Relaxed point defects in BaLaCuTe3 (Cmcm)

Each is one defect in a periodic cell, named by the atoms that it adds and removes. Nearby atoms may have rearranged, and its site needn't be the most stable one. Unless it was free, the lattice is the bulk crystal's, which may come from another functional.

One Te vacancy (Ba8Cu8La8Te23, charge +2), relaxed in r2SCAN:
47
Lattice="-6.8256 -7.4741 0 4.5504 0 11.9574 -11.3761 7.4741 0" pbc="T T T"
La -13.696 -0.061 0.029
La -9.055 -0.043 0.054
Te -9.116 -5.385 0.816
Te -15.917 2.048 0.778
Te -11.372 2.016 0.825
Te -6.818 2.083 0.839
Ba -6.778 -3.721 2.749
Ba -2.299 -3.699 2.869
Ba -9.119 3.783 2.911
Ba -11.384 -3.688 2.951
Te -13.67 -1.042 2.999
Te -9.066 -1.05 3.04
Te -4.54 -0.998 3.021
Te -0.018 -1.027 2.989
Cu -15.945 0.529 2.962
Cu -11.352 0.476 2.969
Cu -6.805 0.497 2.978
Cu -2.245 0.531 2.976
Te -11.456 2.149 5.049
Te -4.559 -5.358 5.091
Te -6.818 2.066 5.117
Te -2.154 2.226 5.062
La -9.295 0.197 5.9
La -4.317 0.235 5.882
La -13.686 -0.024 5.969
La 0.027 -0.019 5.963
Te -9.112 5.355 6.824
Te -11.28 -2.1 6.852
Te -2.371 -2.085 6.851
Ba -6.826 3.714 8.923
Cu -11.373 -0.57 9
Cu -2.271 -0.543 8.987
Cu 2.262 -0.534 8.961
Te -4.584 0.948 8.958
Te -13.618 0.959 8.96
Te -9.113 1.002 8.958
Te -0.006 1.02 8.953
Ba -11.397 3.698 8.958
Ba -4.441 -3.9 9.113
Ba -2.371 3.582 9.171
Cu -6.86 -0.062 9.564
Te -6.815 -2.138 11.042
Te -2.251 -2.125 11.122
Te 2.257 -2.141 11.074
Te -4.593 5.323 11.128
La 0.013 -0.026 11.94
La -6.855 7.426 11.952

One Ba vacancy (Ba7Cu8La8Te24, charge -2), loosely relaxed in r2SCAN:
47
Lattice="-6.8256 -7.4741 0 4.5504 0 11.9574 -11.3761 7.4741 0" pbc="T T T"
La -6.819 -7.415 0.043
La -13.664 0.004 0.009
La -9.086 0.009 0.028
La -4.562 -0.011 0.035
Te -9.102 -5.411 0.83
Te -6.807 2.132 0.831
Te -15.914 2.058 0.86
Te -11.39 2.109 0.858
Ba -11.231 -3.719 2.967
Ba -2.412 -3.704 2.992
Te -13.596 -1.065 2.987
Te -4.64 -1.062 2.981
Te -0.031 -1.068 2.986
Te -9.03 -1.042 2.988
Cu -15.908 0.472 2.973
Cu -11.221 0.48 2.962
Cu -6.816 0.548 2.954
Cu -2.4 0.464 2.96
Ba -9.087 3.767 2.975
Te -4.533 -5.428 5.112
Te -11.385 2.087 5.092
Te -6.819 2.114 5.104
Te -2.283 2.07 5.101
La -9.083 -0.002 5.937
La -4.549 0.001 5.931
La -0.007 0.061 5.94
La -13.662 -0.007 5.966
Te -2.281 -2.086 6.828
Te -11.355 -2.081 6.865
Te -6.842 -2.074 6.902
Te -9.111 5.381 6.864
Ba -4.557 -3.781 8.961
Ba -0.021 -3.753 8.994
Cu -11.398 -0.493 8.993
Cu -6.859 -0.485 8.988
Cu -2.301 -0.494 8.965
Cu 2.256 -0.497 8.995
Te -13.655 1.03 8.969
Te -9.122 1.046 8.958
Te -4.565 1.042 8.959
Te 0.001 1.031 8.971
Ba -6.822 3.719 8.977
Ba -2.275 3.692 8.981
Te -2.304 -2.075 11.049
Te -6.813 -2.087 11.106
Te 2.277 -2.089 11.11
Te -4.562 5.384 11.105

One Ba vacancy (Ba7Cu8La8Te24, charge -1, atomic moments summing to 0.8 μB), loosely relaxed in r2SCAN:
47
Lattice="-6.8256 -7.4741 0 4.5504 0 11.9574 -11.3761 7.4741 0" pbc="T T T"
La -6.828 -7.429 0.031
La -13.655 0.005 0.003
La -9.098 0.011 0.022
Te -9.105 -5.405 0.829
Te -6.805 2.132 0.835
Te -15.924 2.065 0.863
Te -11.386 2.113 0.86
Cu -2.373 0.488 2.947
Ba -11.227 -3.717 2.973
Ba -2.402 -3.722 2.993
Te -13.6 -1.056 2.988
Te -0.029 -1.066 2.987
Te -9.029 -1.024 2.987
Te -4.619 -1.025 2.984
Cu -15.908 0.483 2.967
Cu -11.234 0.492 2.961
Cu -6.812 0.547 2.956
Ba -9.099 3.76 2.981
Te -4.544 -5.425 5.109
Te -11.39 2.091 5.093
Te -6.814 2.125 5.103
Te -2.278 2.057 5.094
La -0.001 0.044 5.944
La -13.66 -0.007 5.976
La -9.089 0.011 5.956
La -4.56 -0.001 5.971
Te -2.278 -2.088 6.835
Te -11.355 -2.09 6.868
Te -6.847 -2.076 6.889
Te -9.113 5.382 6.862
Ba -4.56 -3.781 8.943
Ba -0.016 -3.757 8.981
Cu -11.394 -0.496 8.993
Cu -6.855 -0.495 8.983
Cu -2.3 -0.506 8.985
Cu 2.257 -0.5 8.998
Te -13.654 1.023 8.972
Te -9.117 1.041 8.966
Te -4.563 1.039 8.976
Te -0.005 1.02 8.957
Ba -6.838 3.72 8.975
Ba -2.266 3.701 8.981
Te -6.805 -2.088 11.104
Te -2.313 -2.09 11.064
Te 2.271 -2.101 11.104
Te -4.562 5.377 11.101
La -0.01 -0.017 11.954

One La vacancy (Ba8Cu8La7Te24, charge -3), relaxed in r2SCAN:
47
Lattice="-6.8256 -7.4741 0 4.5504 0 11.9574 -11.3761 7.4741 0" pbc="T T T"
La -13.752 -0.004 0.022
Te -9.186 -5.345 0.842
Te -11.347 2.085 0.848
Te -15.819 2.135 0.878
Te -6.832 2.076 0.858
Ba -6.82 -3.876 2.802
Te -0.012 -0.915 2.821
Ba -11.369 -3.718 2.94
Ba -2.24 -3.633 2.917
Cu -2.312 0.525 2.947
Ba -9.136 3.905 2.904
Te -9.067 -1.073 2.99
Te -4.587 -1.056 2.984
Cu -15.901 0.534 2.972
Cu -11.314 0.483 2.951
Cu -6.812 0.489 2.968
Te -13.621 -1.003 3.053
Te -4.547 -5.359 5.131
Te -11.356 2.093 5.075
Te -6.839 2.097 5.069
Te -2.282 2.089 5.113
La 0.013 -0.065 5.825
La -9.096 -0.001 5.982
La -4.555 0 5.968
La -13.663 0.064 6.12
Te -11.368 -2.088 6.833
Te -9.104 5.352 6.801
Te -6.812 -2.096 6.882
Te -2.297 -2.094 6.87
Te -0.034 0.999 8.892
Ba -4.52 -3.903 9.042
Cu -11.335 -0.524 9.003
Cu -6.842 -0.49 8.989
Cu -2.348 -0.483 8.994
Cu 2.24 -0.541 8.955
Te -9.063 1.059 8.96
Te -4.587 1.075 8.957
Ba -11.412 3.631 9.026
Ba -2.283 3.721 9.005
Te -13.642 0.912 9.125
Ba -6.835 3.879 9.139
Te -6.818 -2.08 11.092
Te -2.302 -2.086 11.097
Te 2.164 -2.135 11.061
Te -4.469 5.343 11.105
La 0.103 0.001 11.921
La -4.552 -0.001 11.951

One La vacancy (Ba8Cu8La7Te24, charge -2, atomic moments summing to 0.7 μB), relaxed in r2SCAN:
47
Lattice="-6.8256 -7.4741 0 4.5504 0 11.9574 -11.3761 7.4741 0" pbc="T T T"
La -13.728 -0.025 0.001
Te -9.175 -5.351 0.842
Te -11.357 2.089 0.856
Te -6.836 2.082 0.857
Te -15.801 2.177 0.855
Ba -6.822 -3.846 2.825
Te 0.03 -0.85 2.785
Ba -11.371 -3.714 2.947
Ba -2.225 -3.605 2.946
Cu -2.285 0.523 2.94
Ba -9.125 3.885 2.91
Te -9.074 -1.059 2.986
Te -13.631 -0.992 3.047
Te -4.57 -1.045 2.981
Cu -11.33 0.488 2.955
Cu -6.806 0.489 2.966
Cu -15.878 0.563 2.95
Te -4.531 -5.352 5.123
Te -11.357 2.097 5.085
Te -6.842 2.098 5.07
Te -2.282 2.088 5.113
La 0.005 -0.047 5.84
La -9.085 -0.009 5.98
La -4.568 0.005 5.968
La -13.657 0.046 6.108
Te -11.37 -2.089 6.833
Te -9.123 5.349 6.821
Te -6.811 -2.099 6.881
Te -2.294 -2.097 6.857
Te -0.024 0.992 8.895
Ba -4.527 -3.887 9.033
Cu 2.22 -0.561 8.991
Cu -11.37 -0.521 9.008
Cu -6.845 -0.49 8.99
Cu -2.329 -0.489 8.984
Te -9.082 1.044 8.966
Te -4.58 1.061 8.958
Ba -11.428 3.605 8.997
Ba -2.283 3.714 8.999
Ba -6.829 3.846 9.117
Te -13.685 0.849 9.163
Te 2.153 -2.177 11.084
Te -6.815 -2.085 11.092
Te -2.295 -2.091 11.084
Te -4.478 5.35 11.103
La -4.55 -0.001 11.949
La 0.076 0.022 11.939

One Cu vacancy (Ba8Cu7La8Te24, charge -1), loosely relaxed in r2SCAN:
47
Lattice="-6.8256 -7.4741 0 4.5504 0 11.9574 -11.3761 7.4741 0" pbc="T T T"
La -13.675 0 -0.001
La -4.545 0.019 0.027
La -9.071 0.018 0.052
Te -6.808 2.161 0.672
Te -11.39 2.087 0.845
Te -9.065 -5.383 0.859
Te -15.928 2.108 0.86
Ba -6.825 -3.625 2.982
Te -13.679 -1.051 2.991
Te -9.245 -1.103 2.996
Te -4.429 -1.057 2.975
Te 0.061 -1.07 2.981
Cu -15.905 0.49 2.962
Cu -11.4 0.475 2.959
Cu -2.189 0.451 2.963
Ba -9.049 3.657 2.972
Ba -4.618 3.659 2.976
Ba -13.613 3.75 2.973
Te -4.538 -5.379 5.088
Te -11.38 2.083 5.097
Te -2.257 2.082 5.079
Te -6.832 2.149 5.289
La -9.087 -0.003 5.942
La -4.559 0.019 5.943
La -13.633 -0.003 5.98
La -0.01 0.023 5.958
Te -9.124 5.415 6.848
Te -11.349 -2.072 6.878
Te -6.825 -2.087 6.861
Te -2.278 -2.083 6.858
Ba -6.821 3.674 8.869
Ba -4.547 -3.75 8.986
Cu -11.413 -0.483 8.993
Cu -6.846 -0.489 8.992
Cu -2.28 -0.503 8.991
Cu 2.26 -0.489 8.989
Te -9.12 1.023 8.966
Te -4.545 1.005 8.975
Te 0.01 1.032 8.967
Te -13.667 1.054 8.964
Ba -11.38 3.714 8.983
Ba -2.292 3.681 9.061
Te -6.815 -2.069 11.102
Te -2.268 -2.09 11.12
Te 2.283 -2.097 11.083
Te -4.599 5.39 11.091
La -2.276 -7.47 11.956

One interstitial Te atom (Ba8Cu8La8Te25, charge -2), loosely relaxed in r2SCAN:
49
Lattice="-6.8256 -7.4741 0 4.5504 0 11.9574 -11.3761 7.4741 0" pbc="T T T"
La -11.371 7.31 0.025
La -4.571 -0.059 0.067
La -9.175 0.148 0.089
Te -15.892 1.979 0.705
Te -9.038 -5.469 0.831
Te -6.675 2.101 0.925
Te -9.968 1.683 2.678
Ba -13.324 3.49 2.658
Te -8.587 -1.483 2.826
Ba -6.62 -4.036 2.899
Ba -11.254 -3.64 2.883
Te -13.591 -0.794 2.906
Cu -6.534 0.342 2.924
Te -4.323 -1.234 2.998
Cu -15.942 0.507 2.956
Cu -2.244 0.47 2.962
Te 0.025 -1.004 3.072
Cu -11.912 0.745 3.832
Ba -8.878 4.327 3.979
Te -4.491 -5.362 5.117
Te -6.604 2.029 5.066
Te -2.27 2.099 5.074
La -9.138 0.091 5.5
Te -11.573 2.338 5.778
La -4.476 -0.102 5.968
La -0.032 0.119 6.073
La -13.703 0.074 6.153
Te -11.414 -2.077 6.615
Te -6.834 -2.069 6.731
Te -2.167 -2.064 6.907
Te -9.189 5.516 7.1
Te -9.151 0.862 8.631
Ba -6.848 3.527 8.708
Ba -9.115 -3.704 8.764
Cu -11.449 -0.572 8.829
Ba -4.554 -3.676 8.917
Cu -6.796 -0.555 8.899
Te -4.485 0.994 8.929
Cu -2.207 -0.462 8.985
Te -13.708 1.053 9.1
Te -0.015 1.142 9.053
Ba -11.399 3.609 9.143
Cu 2.214 -0.319 9.18
Te -4.626 5.27 10.879
Te -6.794 -2.141 11.04
Te -2.32 -2.059 11.076
Te 2.264 -2.124 11.073
La -9.137 -0.11 11.622
Te -7.161 2.187 11.81

One interstitial Ba atom (Ba9Cu8La8Te24, charge +2), loosely relaxed in r2SCAN:
49
Lattice="-6.8256 -7.4741 0 4.5504 0 11.9574 -11.3761 7.4741 0" pbc="T T T"
La -6.88 -7.286 0.006
La -4.525 -0.053 0.047
Te -11.483 1.973 0.705
Te -6.808 1.969 0.838
Te -15.904 2.136 0.836
Te -9.148 -5.341 0.914
Ba -9.178 4.177 1.312
Cu -11.34 0.404 2.836
Ba -2.266 -3.658 2.898
Te -9.135 -1.095 2.909
Te -13.729 -1.044 2.905
Ba -6.832 -3.666 2.967
Te -4.531 -1.038 3.015
Te 0.06 -1.023 3.022
Cu -6.865 0.418 2.959
Cu -15.918 0.509 2.957
Cu -2.275 0.513 2.997
Ba -4.609 3.753 2.996
Ba -8.996 4.228 4.696
Te -11.388 2.011 4.918
Te -4.562 -5.31 5.049
Te -2.314 2.128 5.106
Te -6.721 1.926 5.156
La -9.097 -0.121 5.874
La -4.453 -0.117 6.011
La -13.671 0.171 5.96
La -0.049 0.176 6.055
Te -11.504 -2.081 6.625
Te -6.817 -2.123 6.78
Te -2.136 -2.113 6.876
Te -9.113 5.76 7.349
Cu -11.419 -0.217 8.486
Te -9.112 1.088 8.791
Ba -2.316 3.698 8.758
Ba -4.567 -3.694 8.946
Cu -6.873 -0.52 8.907
Ba -6.817 3.627 8.88
Cu -2.252 -0.533 9.005
Te -4.54 0.981 8.957
Te -13.655 1.21 8.952
Te -0.038 1.121 9.076
Ba 0.022 -3.714 9.183
Cu 2.279 -0.177 9.414
Te -4.641 5.684 10.535
Te -6.96 -2.116 11.018
Te -2.282 -2.115 11.14
Te -8.983 5.4 11.234
La -9.166 0.032 11.776
La -4.595 -0.128 11.888

One interstitial La atom (Ba8Cu8La9Te24, charge +3), loosely relaxed in r2SCAN:
49
Lattice="-6.8256 -7.4741 0 4.5504 0 11.9574 -11.3761 7.4741 0" pbc="T T T"
Te -4.51 -5.272 0.803
Te -11.325 2.215 0.792
Te -9.171 -5.229 0.87
Te -6.919 2.162 0.964
La -9.086 4.404 1.154
Te -13.754 -1.101 2.787
Te -9.1 -1.039 2.879
Te -4.603 -0.987 2.944
Cu -15.883 0.483 2.852
Cu -11.138 0.586 2.85
Cu -2.657 0.729 2.941
Te -11.154 6.299 2.86
Ba -6.833 -3.646 2.965
Ba -2.27 -3.607 2.971
Cu -6.891 0.49 3.039
Ba -11.418 -3.658 3.094
Ba -8.993 4.036 4.555
Te -4.574 -5.38 4.973
Te -11.458 1.966 5.02
Te -2.268 2.11 5.093
Te -6.665 1.916 5.263
La -9.076 -0.141 5.876
La -13.724 0.067 5.905
La -4.413 -0.148 5.987
La -0.023 0.08 5.961
Te -11.48 -2.096 6.647
Te -6.79 -2.128 6.79
Te -2.128 -2.153 6.865
Te -9.131 5.638 7.243
Cu -11.42 -0.179 8.446
Ba -9.095 -3.775 8.765
Te -9.105 1.115 8.77
Cu -6.864 -0.489 8.903
Te -4.529 1.016 8.914
Te -13.666 1.196 8.873
Ba -6.808 3.654 8.886
Ba -4.563 -3.673 8.982
Cu -2.258 -0.502 8.969
Te -0.015 1.107 8.96
Ba 0.013 -3.703 9.198
Cu 2.288 -0.224 9.288
Te -11.4 -1.7 10.555
Te -6.942 -2.025 11.038
Te -2.273 -2.029 11.137
Te 2.351 -1.977 11.224
La -9.043 0.223 11.774
La -2.355 -7.195 11.906
La -4.579 -0.033 11.855
La -0.008 0.086 11.942

One interstitial La atom (Ba8Cu8La9Te24, charge +2, atomic moments summing to 0.5 μB), loosely relaxed in r2SCAN:
49
Lattice="-6.8256 -7.4741 0 4.5504 0 11.9574 -11.3761 7.4741 0" pbc="T T T"
Te -11.342 2.183 0.746
Te -4.511 -5.262 0.798
Te -9.162 -5.247 0.866
Te -6.883 2.134 0.931
La -9.083 4.381 1.223
Te -13.776 -1.109 2.839
Cu -15.903 0.511 2.849
Ba -2.238 -3.638 2.941
Te -9.107 -1.015 2.896
Te -4.58 -1 2.941
Cu -11.192 0.592 2.857
Te -11.182 6.338 2.887
Ba -6.828 -3.64 2.962
Cu -6.869 0.488 3.029
Cu -2.636 0.723 2.95
Ba -11.43 -3.639 3.07
Ba -8.983 4.053 4.491
Te -4.572 -5.36 4.981
Te -11.456 1.991 5.03
Te -2.271 2.118 5.096
Te -6.645 1.927 5.245
La -9.083 -0.081 5.883
La -13.709 0.069 5.886
La -4.428 -0.139 5.971
La -0.007 0.09 5.959
Te -11.464 -2.091 6.649
Te -6.806 -2.118 6.789
Te -2.129 -2.144 6.85
Te -9.129 5.644 7.237
Cu -11.419 -0.169 8.455
Ba -9.113 -3.762 8.783
Te -9.107 1.106 8.811
Cu -6.875 -0.49 8.906
Cu -2.245 -0.49 8.941
Te -4.526 1.012 8.906
Te -13.672 1.198 8.872
Ba -6.81 3.647 8.908
Ba -4.559 -3.68 8.969
Te -0.014 1.119 8.964
Ba 0.023 -3.718 9.179
Cu 2.29 -0.228 9.287
Te -11.415 -1.736 10.547
Te -6.927 -2.046 11.032
Te -2.277 -2.022 11.113
Te 2.348 -1.986 11.223
La -2.323 -7.214 11.908
La -4.586 -0.021 11.874
La -9.087 0.142 11.851
La -0.005 0.069 11.944

One interstitial Cu atom (Ba8Cu9La8Te24, charge +1), relaxed in r2SCAN:
49
Lattice="-6.8256 -7.4741 0 4.5504 0 11.9574 -11.3761 7.4741 0" pbc="T T T"
La -13.624 -0.022 0.025
La -4.551 -0.024 0.034
La -0.026 0.012 0.045
La -9.098 -0.259 0.1
Te -15.891 2.062 0.842
Te -11.295 2.084 0.83
Te -6.894 2.084 0.828
Te -9.111 -5.386 0.873
Ba -11.388 -3.719 2.98
Ba -6.792 -3.709 2.968
Ba -2.282 -3.661 2.96
Te -13.62 -0.993 3.005
Te -0.008 -0.996 3.027
Cu -15.904 0.526 2.993
Cu -11.292 0.514 2.986
Cu -6.874 0.523 2.988
Cu -2.263 0.546 3.03
Te -9.091 -1.059 3.1
Te -4.564 -0.958 3.058
Ba -9.094 3.823 3.065
Te -4.538 -5.338 5.119
Te -11.385 2.126 5.1
Te -6.827 2.129 5.124
Te -2.267 2.165 5.15
La -13.657 0.045 5.995
La -9.101 0.058 6.032
La -0.004 0.061 6.01
La -4.538 0.098 6.054
Te -11.379 -2.078 6.809
Te -9.128 5.425 6.829
Te -6.77 -1.992 6.892
Te -2.302 -2.006 6.9
Ba -9.064 -3.737 8.828
Ba -4.533 -3.805 8.946
Cu -11.39 -0.534 8.932
Ba -11.376 3.707 8.94
Ba -6.884 3.761 8.879
Cu 2.246 -0.498 8.992
Te -13.638 1 9.009
Te -9.113 1.018 9.026
Te -0.009 1.036 9.023
Cu -6.822 -0.473 9.068
Cu -2.307 -0.47 9.068
Te -4.552 1.117 9.167
Te -6.877 -2.181 11.099
Te -2.232 -2.167 11.115
Te 2.267 -2.1 11.116
Te -4.562 5.345 11.117
Cu -4.54 2.754 11.444

Te in place of one Ba atom (Ba7Cu8La8Te25, charge +2), loosely relaxed in r2SCAN:
48
Lattice="-6.8256 -7.4741 0 4.5504 0 11.9574 -11.3761 7.4741 0" pbc="T T T"
La -13.673 -0.027 0.011
La -9.085 0.044 0.027
Te -9.03 -5.267 0.776
Te -6.772 2.166 0.809
Te -11.435 2.094 0.864
Te -4.733 -5.389 0.973
Te -7.072 -4.838 2.978
Ba -2.376 -3.683 2.967
Ba -11.284 -3.633 2.967
Te 0.04 -1.168 2.967
Te -13.596 -1.071 2.995
Te -8.951 -0.966 3.003
Te -4.336 -0.742 2.988
Cu -15.814 0.338 2.953
Cu -11.246 0.497 2.967
Cu -6.738 0.64 2.965
Cu -2.004 0.613 2.959
Ba -9.078 3.664 2.982
Te -4.711 -5.386 4.966
Te -11.465 2.093 5.098
Te -6.798 2.166 5.139
Te -2.211 2.242 5.164
La -13.649 -0.054 5.973
La -0.013 -0.097 5.996
La -4.635 0.006 6.021
La -9.119 0.056 5.971
Te -2.345 -2.086 6.783
Te -9.118 5.367 6.839
Te -11.375 -2.074 6.869
Te -6.862 -2.038 6.881
Ba -4.582 -3.705 8.931
Cu -2.281 -0.507 8.937
Te -13.73 1.004 8.947
Te -0.011 1.052 8.935
Ba -11.442 3.691 8.891
Cu -11.44 -0.489 9.011
Cu -6.848 -0.473 8.995
Cu 2.202 -0.528 8.987
Te -9.161 1.033 9.011
Te -4.539 1.059 8.965
Ba -6.852 3.682 8.95
Ba -2.278 3.75 9.04
Te -2.306 -2.074 11.035
Te -6.819 -2.057 11.128
Te 2.188 -2.143 11.092
Te -4.586 5.353 11.103
La -0.087 -0.041 11.892
La -6.86 7.352 11.889

Te in place of one Ba atom (Ba7Cu8La8Te25, charge -2), loosely relaxed in r2SCAN:
48
Lattice="-6.8256 -7.4741 0 4.5504 0 11.9574 -11.3761 7.4741 0" pbc="T T T"
La -0.022 -0.017 0.02
La -4.689 -0.226 0.186
Te -9.045 -5.359 0.726
Te -15.917 1.999 0.842
Te -11.452 2.093 0.824
Te -6.892 1.997 0.861
Te -9.44 -1.076 2.924
Cu -7.25 0.385 2.942
Ba -2.423 -3.814 2.998
Te -5.903 -1.857 2.975
Te -13.639 -1.157 2.971
Te 0.165 -0.984 3.035
Te -3.42 -0.574 2.995
Cu -15.777 0.453 3.01
Cu -11.532 0.507 2.955
Cu -1.338 1.203 2.998
Ba -4.443 3.512 2.974
Ba -9.142 3.699 2.96
Te -6.905 1.989 5.036
Te -11.446 2.062 5.104
Te -4.544 -5.459 5.174
Te -2.23 2.127 5.27
La -4.691 -0.212 5.815
La -9.187 -0.11 5.918
La -13.714 -0.078 5.953
La -0.025 0.015 6.054
Te -2.308 -2.164 6.795
Te -11.449 -2.192 6.873
Te -6.941 -2.141 6.939
Te -9.149 5.295 6.877
Ba -4.622 -3.869 8.913
Cu -2.395 -0.554 8.894
Te -9.187 0.971 8.934
Te -4.651 0.96 8.855
Ba -2.322 3.572 8.944
Ba -0.06 -3.814 9.008
Cu -11.448 -0.579 8.977
Cu -6.936 -0.558 9.01
Cu 2.241 -0.598 9.004
Te -13.689 0.947 8.959
Ba -6.901 3.629 9.022
Te -0.042 0.905 9.1
Te -2.412 -2.128 10.967
Te -6.897 -2.189 11.089
Te 2.233 -2.169 11.133
Te -4.589 5.293 11.091
La -9.151 -0.059 11.944
La -4.658 -0.062 11.891

Te in place of one Ba atom (Ba7Cu8La8Te25, charge +1, atomic moments summing to 0.7 μB), loosely relaxed in r2SCAN:
48
Lattice="-6.8256 -7.4741 0 4.5504 0 11.9574 -11.3761 7.4741 0" pbc="T T T"
La -13.664 -0.01 0.007
La -9.083 0.059 0.033
Te -9.056 -5.28 0.791
Te -6.764 2.166 0.807
Te -4.696 -5.384 0.93
Te -11.429 2.107 0.852
Te -7.052 -4.91 2.967
Ba -2.377 -3.694 2.968
Ba -11.294 -3.605 2.97
Te 0.024 -1.209 2.972
Te -13.615 -1.051 2.994
Te -8.981 -0.977 2.993
Te -4.429 -0.85 2.971
Cu -15.846 0.364 2.958
Cu -11.224 0.506 2.963
Cu -2.099 0.545 2.96
Cu -6.747 0.623 2.959
Ba -9.07 3.674 2.977
Te -4.68 -5.386 5.004
Te -11.451 2.102 5.1
Te -6.791 2.151 5.135
Te -2.226 2.211 5.145
La -0.013 -0.083 5.994
La -13.647 -0.036 5.983
La -4.627 -0.011 5.992
La -9.122 0.054 5.951
Te -2.329 -2.081 6.79
Te -11.371 -2.067 6.866
Te -6.861 -2.039 6.885
Te -9.119 5.379 6.856
Ba -0.063 -3.78 8.907
Ba -4.573 -3.705 8.946
Cu -2.276 -0.489 8.931
Te 0.001 1.061 8.947
Cu -11.433 -0.483 9.01
Cu -6.839 -0.465 8.991
Cu 2.222 -0.501 8.993
Te -13.709 1.026 8.967
Te -9.143 1.043 8.993
Te -4.536 1.064 8.955
Ba -6.841 3.683 8.955
Ba -2.281 3.744 9.041
Te -2.304 -2.057 11.034
Te -6.817 -2.05 11.126
Te 2.207 -2.124 11.091
Te -4.582 5.375 11.107
La -0.083 -0.038 11.909
La -6.852 7.377 11.913

Te in place of one Ba atom (Ba7Cu8La8Te25, charge -1, atomic moments summing to 0.7 μB), loosely relaxed in r2SCAN:
48
Lattice="-6.8256 -7.4741 0 4.5504 0 11.9574 -11.3761 7.4741 0" pbc="T T T"
La -0.03 -0.022 0.003
La -4.658 -0.215 0.107
Te -9.081 -5.378 0.727
Te -15.934 2.001 0.82
Te -11.414 2.074 0.792
Te -6.862 1.992 0.888
Te -9.403 -1.034 2.937
Cu -11.521 0.535 2.95
Te -13.627 -1.114 2.976
Te 0.111 -0.997 3.019
Te -3.474 -0.754 2.96
Cu -15.825 0.456 2.97
Cu -7.223 0.462 2.998
Cu -1.441 1.128 2.995
Ba -13.74 3.547 2.968
Ba -4.443 3.553 2.99
Ba -9.143 3.725 2.961
Te -6.044 -1.845 3.101
Te -4.559 -5.458 5.145
Te -6.905 2.031 5.095
Te -11.42 2.06 5.121
Te -2.262 2.12 5.262
La -4.663 -0.199 5.784
La -13.704 -0.069 5.966
La -9.181 -0.107 5.951
La -0.044 0.017 6.031
Te -2.318 -2.139 6.842
Te -11.438 -2.168 6.865
Te -9.153 5.323 6.856
Te -6.92 -2.139 6.958
Te -4.633 0.942 8.843
Ba -4.598 -3.873 8.922
Te -9.172 0.978 8.946
Ba -2.341 3.588 8.932
Cu -11.416 -0.589 8.998
Cu -2.355 -0.555 8.967
Cu 2.222 -0.579 8.994
Cu -6.925 -0.531 9.021
Te -13.682 0.941 8.956
Ba -6.871 3.638 8.978
Ba -11.441 3.656 8.972
Te -0.051 0.929 9.075
Te -2.388 -2.168 11.016
Te -6.889 -2.175 11.079
Te -9.135 5.295 11.087
Te -4.589 5.293 11.107
La -9.156 -0.07 11.941
La -4.622 -0.067 11.868

Te in place of one La atom (Ba8Cu8La7Te25, charge +1), loosely relaxed in r2SCAN:
48
Lattice="-6.8256 -7.4741 0 4.5504 0 11.9574 -11.3761 7.4741 0" pbc="T T T"
La -13.635 -0.002 0.018
La -9.096 0.004 0.007
Te -8.97 -5.476 0.753
Te -16.05 2.007 0.755
Te -6.81 2.117 0.833
Te -11.388 2.099 0.879
Te 0.005 -0.954 2.828
Ba -11.363 -3.709 2.981
Ba -6.824 -3.704 3.006
Ba -2.269 -3.683 3.027
Te -13.637 -1.009 3.026
Te -9.1 -1.02 2.987
Te -4.558 -1.023 2.962
Cu -11.358 0.519 3.003
Cu -6.819 0.513 2.96
Cu -2.338 0.535 2.966
Cu -15.832 0.555 2.978
Ba -9.095 3.779 2.983
Te -4.529 -5.381 5.131
Te -6.824 2.095 5.098
Te -2.282 2.094 5.093
Te -11.383 2.105 5.152
La -0.007 0.012 5.93
La -13.644 -0.008 6.023
La -9.092 0.005 5.974
La -4.56 -0.001 5.961
Te -2.271 -2.104 6.793
Te -9.122 5.377 6.815
Te -11.367 -2.091 6.853
Te -6.828 -2.092 6.86
Cu -2.292 -0.519 8.94
Te -0.016 1.013 8.932
Ba -11.385 3.685 8.925
Ba -6.825 3.712 8.944
Ba -4.552 -3.786 8.965
Cu -11.313 -0.531 8.98
Cu -6.839 -0.506 8.997
Cu 2.179 -0.547 8.958
Te -9.094 1.028 8.983
Te -4.55 1.016 8.965
Ba -2.297 3.705 8.97
Te -13.655 0.954 9.118
Te -6.837 -2.114 11.116
Te -2.269 -2.096 11.068
Te 2.392 -1.998 11.186
Te -4.684 5.476 11.193
Te -13.65 0.002 11.95
La -0.028 0.005 11.939

Te in place of one La atom (Ba8Cu8La7Te25, charge -1), loosely relaxed in r2SCAN:
48
Lattice="-6.8256 -7.4741 0 4.5504 0 11.9574 -11.3761 7.4741 0" pbc="T T T"
La -13.791 -0.016 0.041
La -9.018 -0.009 0.001
Te -1.1 0.032 0.434
Te -9.18 -4.949 0.783
Te -11.348 2.034 0.841
Te -6.705 2.055 0.845
Te -15.881 2.096 0.934
Cu -2.26 0.636 2.836
Ba -9.066 3.77 2.819
Ba -6.717 -3.685 2.94
Te 0.069 -0.951 2.935
Te -9.058 -1.044 2.995
Te -4.49 -0.986 3.001
Cu -15.858 0.545 3.029
Cu -11.313 0.479 2.969
Cu -6.796 0.489 2.961
Ba -13.606 3.73 2.974
Ba -11.422 -3.631 3.122
Te -13.645 -0.994 3.066
Te -2.242 2.105 5.036
Te -11.352 2.074 5.112
Te -6.854 2.077 5.098
Te -4.524 -5.345 5.182
La -9.1 -0.031 5.989
La -4.557 0.028 5.986
La 0.005 0.032 5.99
La -13.666 0.014 6.109
Te -11.362 -2.128 6.825
Te -2.286 -2.056 6.805
Te -9.145 5.363 6.756
Te -6.795 -2.101 6.858
Ba -11.474 3.496 8.781
Ba -4.497 -3.792 8.951
Cu -11.398 -0.579 9.01
Cu 2.152 -0.625 8.973
Cu -6.775 -0.53 8.997
Cu -2.273 -0.484 8.953
Te -9.076 0.946 8.976
Te -4.521 1.049 8.963
Te 0.013 1.051 8.963
Ba -6.804 3.74 9.015
Te -13.717 0.854 9.13
Ba -2.273 3.768 9.098
Te -9.307 5.026 10.9
Te -2.197 -2.07 11.048
Te -6.781 -2.077 11.144
Te -4.561 5.341 11.147
La 0.207 -0.064 11.941
